Relaxed structures from a DFT study of atomic F adsorbed on bare RuO2(110)

They can include metastable forms and reference structures, such as a clean host or a free molecule. Learned potentials proposed many of the starting structures, and made any amorphous part.

A slab (FO72Ru36, net moment 5.5 μB), relaxed in rev-vdW-DF2 with the first 36 atoms held:
109
Lattice="11.316 0 0 -4.1882 10.5124 0 0 0 26.1456" pbc="T T F"
O 0 0 5.028
O 8.732 1.752 5.028
O 6.148 3.503 5.028
O 3.564 5.256 5.028
O 0.981 7.008 5.028
O -1.603 8.76 5.028
O 2.38 0.729 6.264
Ru 4.365 0.876 6.264
Ru 10.023 0.876 6.264
O 6.351 1.023 6.264
O -0.203 2.481 6.264
Ru 1.782 2.628 6.264
Ru 7.439 2.628 6.264
O 3.768 2.775 6.264
O 8.528 4.234 6.264
Ru -0.802 4.38 6.264
Ru 4.856 4.38 6.264
O 1.184 4.526 6.264
O 5.944 5.985 6.264
Ru 2.273 6.132 6.264
Ru 7.93 6.132 6.264
O -1.4 6.279 6.264
O 3.361 7.737 6.264
Ru -0.312 7.884 6.264
Ru 5.346 7.884 6.264
O 7.331 8.031 6.264
O 0.777 9.489 6.264
Ru -2.895 9.636 6.264
Ru 2.762 9.636 6.264
O 4.747 9.783 6.264
O 0 0 7.499
O 8.732 1.752 7.499
O 6.148 3.503 7.499
O 3.564 5.256 7.499
O 0.981 7.008 7.499
O -1.603 8.76 7.499
O 4.366 0.875 8.158
O 1.783 2.627 8.157
O -0.804 4.381 8.162
O 7.93 6.132 8.162
O 5.348 7.882 8.162
O 2.762 9.636 8.157
O 1.98 0.139 9.429
O 6.753 1.612 9.429
Ru 3.074 1.752 9.374
O -0.604 1.89 9.427
O 4.167 3.365 9.429
Ru 0.49 3.504 9.369
O 8.127 3.644 9.431
O 1.584 5.116 9.427
Ru 9.208 5.265 9.386
O 5.546 5.394 9.431
O -1.001 6.87 9.431
Ru 6.651 6.998 9.386
O 2.96 7.147 9.428
O 7.734 8.62 9.431
Ru 4.055 8.759 9.369
O 0.377 8.899 9.429
O 5.147 10.373 9.427
Ru 1.471 10.511 9.374
Ru 0.001 -0.001 9.456
Ru 8.732 1.752 9.456
Ru 6.147 3.502 9.456
Ru 3.564 5.256 9.456
Ru 0.979 7.007 9.456
Ru -1.603 8.761 9.456
O 4.366 0.876 10.602
O 1.781 2.628 10.604
O -0.804 4.382 10.591
O 5.349 7.882 10.592
O 2.763 9.636 10.604
O 7.93 6.132 10.65
O 11.314 0 11.388
O 8.733 1.75 11.388
O 6.145 3.499 11.385
O 3.562 5.256 11.388
O 0.981 7.006 11.388
O -1.601 8.764 11.385
Ru 4.366 0.875 12.476
Ru 1.78 2.628 12.481
Ru -0.806 4.381 12.464
Ru 5.349 7.881 12.464
Ru 2.764 9.634 12.481
O 2.396 0.754 12.629
O 6.336 0.996 12.629
O -0.19 2.508 12.628
O 3.75 2.749 12.631
O 8.552 4.248 12.596
O 1.164 4.503 12.628
O 5.95 6.012 12.597
Ru 7.93 6.132 12.592
O -1.407 6.251 12.597
O 3.381 7.759 12.628
O 7.308 8.014 12.597
O 0.794 9.513 12.63
O 4.734 9.755 12.629
Ru 10.024 0.875 12.707
Ru 7.445 2.632 12.694
Ru 4.857 4.386 12.696
Ru 2.272 6.131 12.706
Ru -0.314 7.877 12.694
Ru -2.902 9.632 12.694
O 0.005 0.009 13.79
O 8.726 1.74 13.791
O 6.142 3.496 13.767
O 3.557 5.245 13.791
O 0.987 7.018 13.79
O -1.598 8.768 13.767
F 7.93 6.131 14.49

A slab (FO72Ru36, net moment 7.6 μB), relaxed in vdW-DF2 with the first 36 atoms held:
109
Lattice="11.6063 0 0 -4.2956 10.7821 0 0 0 26.8164" pbc="T T F"
O 0 0 5.157
O 8.956 1.797 5.157
O 6.306 3.593 5.157
O 3.655 5.391 5.157
O 1.006 7.188 5.157
O -1.644 8.985 5.157
O 2.441 0.748 6.425
Ru 4.477 0.898 6.425
Ru 10.28 0.898 6.425
O 6.514 1.049 6.425
O -0.208 2.545 6.425
Ru 1.828 2.695 6.425
Ru 7.63 2.695 6.425
O 3.865 2.846 6.425
O 8.747 4.342 6.425
Ru -0.822 4.493 6.425
Ru 4.981 4.493 6.425
O 1.214 4.642 6.425
O 6.097 6.139 6.425
Ru 2.331 6.29 6.425
Ru 8.134 6.29 6.425
O -1.436 6.44 6.425
O 3.447 7.936 6.425
Ru -0.32 8.086 6.425
Ru 5.483 8.086 6.425
O 7.519 8.237 6.425
O 0.797 9.732 6.425
Ru -2.969 9.883 6.425
Ru 2.833 9.883 6.425
O 4.869 10.034 6.425
O 0 0 7.691
O 8.956 1.797 7.691
O 6.306 3.593 7.691
O 3.655 5.391 7.691
O 1.006 7.188 7.691
O -1.644 8.985 7.691
O 4.478 0.897 8.368
O 1.828 2.694 8.368
O -0.825 4.493 8.372
O 8.134 6.29 8.375
O 5.484 8.085 8.372
O 2.832 9.884 8.368
Ru 3.153 1.797 9.62
Ru 0.502 3.594 9.614
Ru 9.444 5.401 9.634
Ru 6.823 7.177 9.634
Ru 4.159 8.983 9.614
Ru 1.508 10.781 9.62
Ru 0.001 -0.001 9.699
O 2.033 0.146 9.672
O 6.924 1.65 9.672
Ru 8.956 1.796 9.699
O -0.617 1.943 9.669
O 4.271 3.448 9.672
Ru 6.305 3.593 9.699
O 8.337 3.741 9.674
O 1.622 5.244 9.669
Ru 3.655 5.391 9.699
O 5.691 5.535 9.674
O -1.03 7.043 9.674
Ru 1.005 7.187 9.699
O 3.039 7.334 9.67
O 7.93 8.837 9.674
Ru -1.644 8.986 9.699
O 0.389 9.13 9.672
O 5.277 10.635 9.669
O 4.478 0.898 10.885
O 1.827 2.696 10.887
O -0.824 4.494 10.874
O 8.134 6.29 10.937
O 5.485 8.084 10.875
O 2.834 9.883 10.887
O -0.001 0.001 11.675
O 8.957 1.794 11.675
O 6.302 3.589 11.672
O 3.653 5.39 11.675
O 1.007 7.187 11.675
O -1.642 8.989 11.672
Ru 4.478 0.897 12.802
Ru 1.827 2.695 12.808
Ru -0.827 4.494 12.786
Ru 5.487 8.083 12.786
Ru 2.834 9.882 12.808
O 8.774 4.352 12.936
O 6.098 6.168 12.937
Ru 8.134 6.29 12.934
O -1.438 6.41 12.937
O 7.492 8.225 12.937
O 2.457 0.773 12.969
Ru 10.281 0.897 13.043
O 6.499 1.021 12.969
O -0.195 2.574 12.967
Ru 7.636 2.699 13.025
O 3.845 2.821 12.971
Ru 4.981 4.499 13.026
O 1.192 4.617 12.967
Ru 2.33 6.288 13.042
O 3.469 7.959 12.967
Ru -0.322 8.079 13.025
O 0.815 9.756 12.97
Ru -2.976 9.879 13.025
O 4.854 10.003 12.968
O 6.302 3.589 14.12
O -1.641 8.989 14.12
O 0.001 0.011 14.15
O 8.954 1.784 14.151
O 3.646 5.384 14.151
O 1.015 7.194 14.15
F 8.134 6.288 14.866

A slab (FO72Ru36, net moment 7.1 μB), relaxed in RPBE with the first 36 atoms held:
109
Lattice="11.4398 0 0 -4.234 10.6274 0 0 0 26.4316" pbc="T T F"
O 0 0 5.083
O 8.827 1.771 5.083
O 6.216 3.542 5.083
O 3.603 5.314 5.083
O 0.991 7.085 5.083
O -1.621 8.856 5.083
O 2.406 0.737 6.332
Ru 4.413 0.885 6.332
Ru 10.133 0.885 6.332
O 6.421 1.034 6.332
O -0.205 2.508 6.332
Ru 1.801 2.656 6.332
Ru 7.521 2.656 6.332
O 3.809 2.805 6.332
O 8.622 4.28 6.332
Ru -0.81 4.428 6.332
Ru 4.909 4.428 6.332
O 1.196 4.576 6.332
O 6.009 6.051 6.332
Ru 2.297 6.199 6.332
Ru 8.017 6.199 6.332
O -1.415 6.348 6.332
O 3.398 7.822 6.332
Ru -0.315 7.97 6.332
Ru 5.404 7.97 6.332
O 7.411 8.119 6.332
O 0.786 9.593 6.332
Ru -2.927 9.741 6.332
Ru 2.793 9.741 6.332
O 4.799 9.889 6.332
O 0 0 7.581
O 8.827 1.771 7.581
O 6.216 3.542 7.581
O 3.603 5.314 7.581
O 0.991 7.085 7.581
O -1.621 8.856 7.581
O 4.414 0.884 8.246
O 1.802 2.656 8.245
O 2.792 9.742 8.245
O -0.814 4.43 8.251
O 8.017 6.199 8.253
O 5.407 7.968 8.251
O 2.001 0.14 9.536
O 6.827 1.63 9.536
Ru 3.107 1.771 9.478
O -0.611 1.911 9.534
O 4.213 3.402 9.536
Ru 0.494 3.542 9.473
O 8.214 3.684 9.54
O 1.602 5.173 9.534
Ru 9.307 5.324 9.494
O 5.607 5.452 9.54
O -1.013 6.946 9.54
Ru 6.726 7.073 9.494
O 2.993 7.225 9.535
O 7.819 8.714 9.54
Ru 4.1 8.854 9.473
O 0.38 8.995 9.536
O 5.204 10.487 9.534
Ru 1.487 10.626 9.478
Ru 0.001 -0.001 9.565
Ru 8.828 1.771 9.565
Ru 6.214 3.541 9.566
Ru 3.603 5.313 9.565
Ru 0.99 7.084 9.565
Ru -1.621 8.857 9.566
O 4.414 0.885 10.724
O 1.8 2.657 10.726
O -0.814 4.43 10.715
O 5.408 7.967 10.716
O 2.794 9.741 10.726
O 8.017 6.199 10.78
O 0 -0.001 11.519
O 8.827 1.77 11.519
O 6.212 3.538 11.516
O 3.602 5.312 11.519
O 0.991 7.084 11.519
O -1.619 8.86 11.516
Ru 4.414 0.884 12.612
Ru 1.8 2.657 12.617
Ru -0.815 4.429 12.598
Ru 5.407 7.967 12.598
Ru 2.794 9.739 12.617
O 2.424 0.766 12.786
O 6.403 1.003 12.786
O -0.19 2.539 12.788
Ru 7.528 2.659 12.846
O 3.787 2.776 12.788
O 8.65 4.295 12.758
Ru 4.909 4.435 12.847
O 1.173 4.549 12.788
O 6.015 6.083 12.759
Ru 8.017 6.199 12.755
O -1.422 6.315 12.759
O 3.421 7.848 12.788
Ru -0.316 7.962 12.846
O 7.383 8.101 12.759
O 0.806 9.621 12.787
Ru -2.935 9.738 12.846
O 4.783 9.857 12.789
Ru 10.134 0.884 12.867
Ru 2.296 6.198 12.866
O 6.209 3.534 13.919
O -1.615 8.863 13.919
O 0.002 0.011 13.956
O 8.825 1.758 13.957
O 3.593 5.305 13.957
O 1.001 7.092 13.956
F 8.017 6.198 14.669
